Relaxed crystal structures

CsI2Br (Pnma), relaxed in r2SCAN+rVV10:
{"group": "Pnma", "cell": {"a": 10.802, "b": 6.544, "c": 9.628}, "sites": [["Cs", "4c", 0.8358, 0.25, 0.4544], ["Br", "4c", 0.1635, 0.25, 0.3632], ["I", "4c", 0.3724, 0.25, 0.5475], ["I", "4c", 0.5746, 0.25, 0.7347]]}

CsIBr2 (Pnma), relaxed in r2SCAN+rVV10:
{"group": "Pnma", "cell": {"a": 10.598, "b": 6.528, "c": 9.144}, "sites": [["Cs", "4c", 0.837, 0.25, 0.4674], ["Br", "4c", 0.1679, 0.25, 0.3626], ["I", "4c", 0.3772, 0.25, 0.5485], ["Br", "4c", 0.5724, 0.25, 0.7337]]}

CsAuI2 (Pnma), relaxed in r2SCAN+rVV10:
{"group": "Pnma", "cell": {"a": 9.19, "b": 6.919, "c": 10.875}, "sites": [["Cs", "4c", 0.795, 0.25, 0.4539], ["I", "4c", 0.2145, 0.25, 0.3883], ["Au", "4c", 0.3919, 0.25, 0.5716], ["I", "4c", 0.5605, 0.25, 0.7589]]}

CsI2Cl (Pnma), relaxed in r2SCAN+rVV10:
{"group": "Pnma", "cell": {"a": 10.592, "b": 6.509, "c": 9.423}, "sites": [["Cs", "4c", 0.8395, 0.25, 0.4452], ["Cl", "4c", 0.1636, 0.25, 0.3678], ["I", "4c", 0.3693, 0.25, 0.5446], ["I", "4c", 0.5756, 0.25, 0.7324]]}

RbI2Br (Pnma), relaxed in r2SCAN+rVV10:
{"group": "Pnma", "cell": {"a": 10.504, "b": 6.327, "c": 9.422}, "sites": [["Rb", "4c", 0.8361, 0.25, 0.4571], ["Br", "4c", 0.1576, 0.25, 0.354], ["I", "4c", 0.3718, 0.25, 0.5454], ["I", "4c", 0.5785, 0.25, 0.7372]]}
